Relaxed surfaces of BiGaSn2 (I-42d)

Miller indices refer to the conventional cell with roughly a = 6.5 Å, c = 12.9 Å. A slab's termination, or an adsorbate's site, needn't be the most stable one. Unless it was free, the lattice is the bulk crystal's, which may come from another functional.

A (001) slab (4 Bi, 4 Ga and 8 Sn atoms), relaxed in r2SCAN+rVV10 with the first 8 atoms held:
16
Lattice="6.4166 0 0 0 6.4166 0 0 0 25.7734" pbc="T T F"
Sn 4.812 1.344 10.462
Sn 1.604 5.073 10.462
Ga 0 0 12.079
Bi 3.208 3.208 12.079
Sn 1.344 1.604 13.695
Sn 5.073 4.812 13.695
Bi 3.208 0 15.311
Ga 0 3.208 15.311
Sn 4.63 4.183 6.99
Sn 2.936 1.933 7.936
Ga 3.49 5.883 8.76
Bi 0.272 3.013 8.874
Sn 4.986 1.662 16.982
Sn 1.516 4.626 16.988
Ga 3.969 3.982 17.917
Bi 5.893 5.894 18.742

A (112) slab (6 Bi, 6 Ga and 12 Sn atoms), relaxed in r2SCAN+rVV10 with the first 8 atoms held:
24
Lattice="7.8981 0 0 0 9.0744 0 0 0 22.9667" pbc="T T F"
Sn 0.125 4.353 10.944
Sn 4.074 6.99 10.944
Sn 7.812 0.184 11.245
Sn 3.863 2.085 11.245
Ga 5.292 0 12.023
Ga 1.343 2.269 12.023
Bi 5.292 4.537 12.023
Bi 1.343 6.806 12.023
Sn 2.913 0.01 6.905
Sn 6.862 2.258 6.905
Sn 2.798 4.816 8.111
Sn 6.747 6.527 8.111
Ga 0.209 4.249 8.24
Ga 4.158 7.094 8.24
Bi 4.245 2.28 8.342
Bi 0.296 9.063 8.342
Sn 5.289 0.035 14.68
Sn 1.34 2.234 14.68
Sn 5.351 4.551 14.985
Sn 1.402 6.792 14.985
Ga 2.69 4.466 15.14
Ga 6.639 6.877 15.14
Bi 2.736 0.076 16.119
Bi 6.685 2.193 16.119

A (312) slab (12 Bi, 12 Ga and 24 Sn atoms), relaxed in r2SCAN+rVV10 with the first 18 atoms held:
48
Lattice="7.8981 0 0 -2.5278 17.4076 0 0 0 25.9189" pbc="T T F"
Sn -0.047 7.355 10.945
Sn 2.85 15.61 11.102
Sn 1.296 11.515 11.259
Bi 5.292 0.804 12.475
Bi 6.634 5.156 12.475
Ga 0.079 9.508 12.475
Ga 1.421 13.86 12.475
Sn -1.099 14.62 12.724
Sn 2.56 1.821 12.881
Sn 5.456 10.076 13.038
Sn 3.902 5.981 13.195
Ga 2.685 3.973 14.411
Ga 4.028 8.325 14.411
Bi 5.37 12.677 14.411
Bi -1.185 17.029 14.411
Sn 1.507 9.085 14.66
Sn 2.638 13.694 14.817
Sn 0.165 4.541 14.974
Sn -0.399 5.822 8.265
Ga -1.066 8.402 8.484
Sn 1.189 10.008 8.49
Bi 1.327 15.71 8.563
Sn 4.008 8.672 8.674
Bi 0.176 12.804 8.736
Sn 5.073 13.113 8.678
Sn 2.397 4.195 8.876
Ga 5.184 4.354 8.943
Sn -0.972 17.048 9.751
Ga 1.394 2.219 10.446
Ga 5.372 15.062 10.498
Bi 2.847 6.601 10.551
Bi 4.169 10.964 10.567
Sn 6.603 2.765 10.676
Sn 6.496 0.477 15.192
Ga 6.457 3.029 16.449
Ga 2.962 15.759 16.407
Bi 0.371 7.063 16.527
Bi 1.79 11.386 16.525
Sn 3.867 3.585 16.733
Sn 5.163 7.753 16.778
Sn 0.428 16.513 16.849
Sn -1.228 12.241 17.051
Ga 4.626 10.384 17.209
Ga -1.514 14.847 17.665
Sn -0.097 1.364 18.006
Bi 3.13 6.115 18.078
Bi 2.773 1.509 18.518
Sn 4.299 16.129 18.689

A (211) slab (8 Bi, 8 Ga and 16 Sn atoms), relaxed in r2SCAN+rVV10 with the first 13 atoms held:
32
Lattice="7.8981 0 0 0.0786 12.0299 0 0 0 25.2019" pbc="T T F"
Sn 1.217 0.074 10.845
Bi 2.685 6.879 10.968
Sn 7.851 7.948 11.205
Ga 1.343 2.584 11.669
Sn 6.72 3.374 11.792
Ga 0.079 10.319 12.369
Sn 5.456 10.97 12.833
Bi 6.634 6.023 13.069
Sn 3.902 6.953 13.647
Bi 5.292 1.728 13.77
Sn 2.56 2.797 14.006
Ga 4.028 9.463 14.47
Sn 1.507 10.253 14.593
Bi 1.2 3.661 7.429
Bi 0.424 0.596 8.015
Sn 6.92 5.23 8.494
Sn 0.978 9.473 8.528
Ga 6.656 7.883 8.652
Sn 3.881 8.439 8.681
Sn 5.71 1.142 9.139
Ga 5.134 3.664 9.58
Sn 2.577 4.113 9.968
Bi 4.059 11.048 10.23
Ga 2.926 5.096 15.29
Sn 0.346 5.815 15.59
Bi 1.732 0.787 16.052
Ga 4.6 11.581 16.163
Sn 6.656 1.506 16.412
Sn 5.438 8.195 16.393
Ga 6.297 4.211 16.642
Bi 0.402 8.532 16.778
Sn 4.293 5.731 17.5

A (100) slab (8 Bi, 8 Ga and 16 Sn atoms), relaxed in r2SCAN+rVV10:
32
Lattice="6.4166 0 0 0 12.9296 0 0 0 27.2932" pbc="T T F"
Sn 5.009 8.63 7.328
Sn 0.667 10.453 8.18
Bi 3.633 2.539 8.578
Bi 6.016 0.349 8.821
Ga 3.204 9.853 8.893
Ga 5.822 6.832 9.125
Sn 5.057 4.525 10.236
Sn 1.518 8.048 10.238
Sn 1.696 1.564 10.566
Sn 4.439 11.506 10.588
Bi 3.422 6.457 11.909
Ga 0.2 3.222 11.977
Bi 6.355 9.797 12.08
Ga 3.087 0.101 12.267
Sn 4.874 1.709 13.352
Sn 1.472 4.945 13.496
Sn 1.736 11.409 13.797
Sn 4.751 8.174 13.941
Ga 0.121 6.566 15.027
Bi 3.27 3.332 15.213
Ga 3.008 9.687 15.316
Bi 6.203 12.922 15.384
Sn 5.186 5.042 16.706
Sn 1.512 8.028 16.727
Sn 1.691 1.583 17.055
Sn 4.568 10.99 17.057
Ga 3.803 0.367 18.169
Ga 0.004 3.388 18.4
Bi 3.609 6.814 18.473
Bi 5.991 9.003 18.715
Sn 2.542 3.989 19.113
Sn 4.616 2.165 19.965

A (323) slab (14 Bi, 14 Ga and 28 Sn atoms), relaxed in r2SCAN+rVV10 with the first 22 atoms held:
56
Lattice="12.0302 0 0 -5.2369 13.4507 0 0 0 26.0467" pbc="T T F"
Bi 6.015 2.296 11.003
Sn 6.927 5.094 10.998
Sn 2.762 6.455 11.076
Bi 1.711 3.727 11.415
Sn -1.819 7.655 11.42
Ga 9.438 5.159 11.826
Ga 5.134 6.59 12.237
Sn 5.768 9.156 12.165
Bi 0.83 8.022 12.648
Sn 1.742 10.82 12.643
Sn -2.423 12.181 12.72
Bi -3.474 9.453 13.059
Sn 5.026 13.381 13.065
Ga 4.252 10.885 13.471
Sn 5.82 1.431 13.81
Ga -0.052 12.316 13.882
Bi 0.881 0.297 14.293
Sn 1.794 3.095 14.288
Sn 9.659 4.456 14.365
Bi 8.608 1.728 14.704
Sn 5.077 5.656 14.71
Ga 4.304 3.16 15.116
Sn 8.011 8.348 7.508
Bi -1.385 4.397 7.721
Sn 3.528 9.677 7.841
Bi 7.6 5.418 8.121
Sn 0.208 6.74 8.339
Sn 4.555 4.859 8.437
Ga 2.87 7.078 8.446
Ga -1.702 8.533 8.875
Sn 7.832 0.837 9.093
Bi 6.149 9.825 9.338
Sn -0.937 11.014 9.395
Sn 3.45 2.221 9.551
Bi 1.927 11.425 9.744
Sn 6.848 12.665 9.79
Ga -2.551 13.015 10.067
Ga 10.129 0.862 10.53
Sn -1.097 3.439 10.477
Sn 0.823 7.062 15.457
Ga -0.026 4.526 15.63
Sn 8.587 8.508 15.888
Sn 4.081 10.003 15.973
Bi 7.643 5.652 16.191
Ga -0.824 9.032 16.19
Sn -0.113 11.594 16.424
Ga 6.666 10.249 16.469
Bi 3.49 7.218 16.673
Ga 6.421 2.94 16.939
Sn -4.575 12.718 17.067
Sn 2.983 2.235 17.285
Sn 8.441 0.961 17.569
Ga 11.127 1.389 17.706
Bi 2.454 11.549 17.88
Sn 0.55 3.57 18.081
Bi -1.907 12.975 18.319

A (323) slab (14 Bi, 14 Ga and 28 Sn atoms), relaxed in r2SCAN+rVV10 with the first 21 atoms held:
56
Lattice="12.0302 0 0 -5.2369 13.4507 0 0 0 25.6354" pbc="T T F"
Bi 6.015 2.296 11.003
Sn 6.927 5.094 10.998
Sn 2.762 6.455 11.076
Bi 1.711 3.727 11.415
Sn -1.819 7.655 11.42
Ga 9.438 5.159 11.826
Ga 5.134 6.59 12.237
Sn 5.768 9.156 12.165
Bi 0.83 8.022 12.648
Sn 1.742 10.82 12.643
Sn -2.423 12.181 12.72
Bi -3.474 9.453 13.059
Sn 5.026 13.381 13.065
Ga 4.252 10.885 13.471
Sn 5.82 1.431 13.81
Ga -0.052 12.316 13.882
Bi 0.881 0.297 14.293
Sn 1.794 3.095 14.288
Sn 9.659 4.456 14.365
Bi 8.608 1.728 14.704
Sn 5.077 5.656 14.71
Sn 7.743 8.231 7.485
Bi -0.129 4.034 7.634
Sn 3.444 10.163 7.839
Sn 4.262 5.743 7.974
Bi 7.118 5.341 8.062
Ga 2.563 3.696 8.205
Sn 0.242 6.836 8.284
Ga 2.7 7.744 8.562
Ga -1.929 8.285 8.79
Sn 7.785 0.852 9.123
Bi 6.021 9.878 9.335
Sn -1.1 10.774 9.291
Sn 3.374 1.796 9.83
Bi 1.695 11.537 9.796
Sn 6.755 12.657 9.811
Ga -2.669 12.732 10.114
Sn -1.049 3.483 10.407
Ga 10.106 0.926 10.538
Ga 4.291 3.194 15.099
Sn 0.823 6.899 15.484
Ga -0.074 4.306 15.711
Sn 8.449 8.637 15.911
Sn 4.149 10.075 15.992
Ga -0.933 8.83 16.115
Bi 7.658 5.781 16.162
Sn -0.17 11.358 16.331
Ga 6.697 10.672 16.601
Bi 3.519 7.262 16.669
Sn -4.526 13.28 17.166
Sn 4.802 1.779 17.283
Sn 7.562 0.819 17.412
Ga 9.901 1.965 17.77
Bi 2.321 11.385 17.887
Sn 0.328 2.796 18.01
Bi -1.792 12.882 18.278

A (310) slab (12 Bi, 12 Ga and 24 Sn atoms), relaxed in r2SCAN+rVV10 with the first 20 atoms held:
48
Lattice="12.0302 0 0 -5.082 10.904 0 0 0 26.5523" pbc="T T F"
Sn -2.736 7.493 11.206
Ga 0.881 3.271 11.288
Bi 4.355 8.723 11.288
Sn 6.236 1.776 11.37
Sn 10.401 2.954 12.056
Bi 5.185 4.362 12.303
Ga -3.371 9.814 12.303
Sn 1.706 8.495 12.55
Sn 2.397 4.222 13.235
Ga 6.015 0 13.317
Bi -2.541 5.452 13.317
Sn 6.288 9.408 13.4
Sn -1.577 10.587 14.085
Bi 10.319 1.09 14.332
Ga 1.763 6.542 14.332
Sn 6.84 5.224 14.579
Sn 7.531 0.95 15.264
Bi 2.593 2.181 15.346
Ga 6.067 7.633 15.346
Sn -0.609 6.137 15.429
Bi -0.619 3.555 7.16
Ga 2.231 8.651 7.929
Sn -0.468 9.66 7.91
Sn -3.308 8.941 8.096
Bi -0.064 0.458 8.158
Sn 9.084 4.144 8.748
Ga 3.526 4.441 9.013
Sn 4.076 10.645 9.039
Bi 4.257 1.588 9.145
Ga 7.926 6.529 9.088
Sn 0.878 4.934 9.234
Sn 5.367 6.217 9.963
Bi 0.081 7.696 10.182
Ga 8.597 2.049 10.262
Sn 1.711 0.882 10.502
Sn 3.544 7.375 16.108
Ga 6.654 3.212 16.411
Bi -1.55 8.752 16.412
Sn -0.061 1.734 16.68
Sn 7.846 7.699 17.367
Ga -0.893 4.228 17.483
Sn 8.53 4.771 17.518
Bi 3.101 9.955 17.469
Ga 6.139 9.966 17.647
Sn 4.33 2.801 17.692
Sn 0.899 5.991 18.348
Bi 3.754 5.623 18.481
Sn 0.453 8.889 18.692

A (312) slab (12 Bi, 12 Ga and 24 Sn atoms), relaxed in r2SCAN+rVV10 with the first 16 atoms held:
48
Lattice="7.8981 0 0 -2.5278 17.4076 0 0 0 24.8594" pbc="T T F"
Bi 5.292 0.804 11.102
Bi 6.634 5.156 11.102
Ga 0.079 9.508 11.102
Ga 1.421 13.86 11.102
Sn -1.099 14.62 11.35
Sn 2.56 1.821 11.507
Sn 5.456 10.076 11.664
Sn 3.902 5.981 11.821
Ga 2.685 3.973 13.038
Ga 4.028 8.325 13.038
Bi 5.37 12.677 13.038
Bi -1.185 17.029 13.038
Sn 1.507 9.085 13.286
Sn 2.638 13.694 13.443
Sn 0.165 4.541 13.6
Sn 6.509 0.446 13.757
Sn 3.611 8.452 7.034
Sn 2.442 3.977 7.121
Bi 0.437 12.545 7.115
Bi 1.248 15.533 7.056
Ga 5.914 7.716 8.036
Ga 4.763 3.354 8.125
Sn 5.683 12.919 8.155
Sn -0.957 16.954 8.292
Ga 1.701 2.124 8.989
Bi 2.825 6.294 9.047
Bi 4.046 10.648 9.108
Ga 5.198 15.265 9.232
Sn 6.937 2.669 9.45
Sn 0.085 7.318 9.617
Sn 2.64 15.647 9.667
Sn 1.242 11.586 9.82
Bi -0.032 7.163 14.942
Ga 6.539 2.775 14.967
Bi 1.696 11.431 15.092
Ga 2.881 15.783 15.054
Sn 4.085 3.69 15.277
Sn 5.075 8.127 15.465
Sn -1.058 12.347 15.617
Sn 0.337 16.588 15.552
Ga -1.598 14.893 16.332
Sn 0.642 3.303 16.597
Ga 3.86 12.338 16.806
Bi 2.986 1.678 17.135
Bi 4.16 5.909 17.17
Sn 5.568 10.32 17.271
Sn 3.892 14.983 17.411
Sn 1.18 6.056 17.452

A (101) slab (12 Bi, 12 Ga and 24 Sn atoms), relaxed in r2SCAN+rVV10:
48
Lattice="6.4166 0 0 0 14.4342 0 0 0 31.7031" pbc="T T F"
Sn 2.266 11.564 7.267
Sn 1.728 6.663 8.251
Ga 2.739 9.162 8.437
Sn 4.331 13.495 8.493
Ga 5.425 1.589 8.836
Bi 3.581 3.932 8.994
Bi 0.187 11.755 9.43
Sn 1.389 2.273 10.117
Sn 4.796 9.489 10.092
Bi 0.104 7.171 10.702
Bi 3.102 0.012 11.006
Sn 4.753 4.882 11.559
Sn 1.581 12.145 11.975
Ga 3.285 10.134 12.212
Ga 0.056 3.016 12.282
Sn 1.901 7.973 12.901
Sn 5.141 0.831 12.99
Ga 3.272 5.804 13.552
Ga 6.395 13.081 13.848
Sn 1.679 3.788 14.187
Sn 4.779 11.02 14.221
Bi 3.262 1.502 15.149
Bi 0.026 8.742 15.055
Sn 4.591 6.547 15.723
Sn 1.383 13.807 15.98
Bi 0.053 4.418 16.554
Bi 3.234 11.612 16.648
Sn 4.887 2.132 17.516
Sn 1.571 9.334 17.483
Ga 3.187 7.273 17.856
Ga 0.064 0.116 18.152
Sn 1.933 5.089 18.713
Sn 5.11 12.382 18.802
Ga 3.264 2.904 19.421
Ga 0.076 10.221 19.491
Sn 4.789 8.209 19.728
Sn 1.544 1.038 20.144
Bi 6.31 5.908 20.697
Bi 3.312 13.184 21.001
Sn 4.598 3.647 21.587
Sn 1.588 10.865 21.611
Bi 3.395 8.599 22.273
Bi 0.372 1.988 22.709
Ga 2.217 4.331 22.868
Sn 1.123 6.86 23.21
Ga 5.948 11.193 23.266
Sn 4.937 13.691 23.452
Sn 5.475 8.791 24.436

A (211) slab (8 Bi, 8 Ga and 16 Sn atoms), relaxed in r2SCAN+rVV10 with the first 13 atoms held:
32
Lattice="7.8981 0 0 0.0786 12.0299 0 0 0 25.9023" pbc="T T F"
Sn 1.217 0.074 10.845
Bi 2.685 6.879 10.968
Sn 7.851 7.948 11.205
Ga 1.343 2.584 11.669
Sn 6.72 3.374 11.792
Ga 0.079 10.319 12.369
Sn 5.456 10.97 12.833
Bi 6.634 6.023 13.069
Sn 3.902 6.953 13.647
Bi 5.292 1.728 13.77
Sn 2.56 2.797 14.006
Ga 4.028 9.463 14.47
Sn 1.507 10.253 14.593
Bi 0.316 11.97 8.082
Sn 0.548 9.011 8.336
Sn 3.698 8.425 8.619
Sn 7.347 4.833 8.785
Ga 6.392 7.364 8.844
Sn 5.637 0.925 9.206
Ga 5.06 3.52 9.423
Sn 2.346 4.199 9.82
Bi 3.954 10.92 10.284
Ga 2.729 5.131 15.163
Sn 0.251 5.932 15.639
Bi 1.657 0.802 16.058
Sn 6.505 1.473 16.488
Ga 4.424 11.579 16.519
Ga 6.355 4.229 16.779
Sn 5.182 8.829 16.844
Bi 0.437 8.607 16.879
Sn 4.226 5.803 17.216
Bi 3.001 8.03 18.64
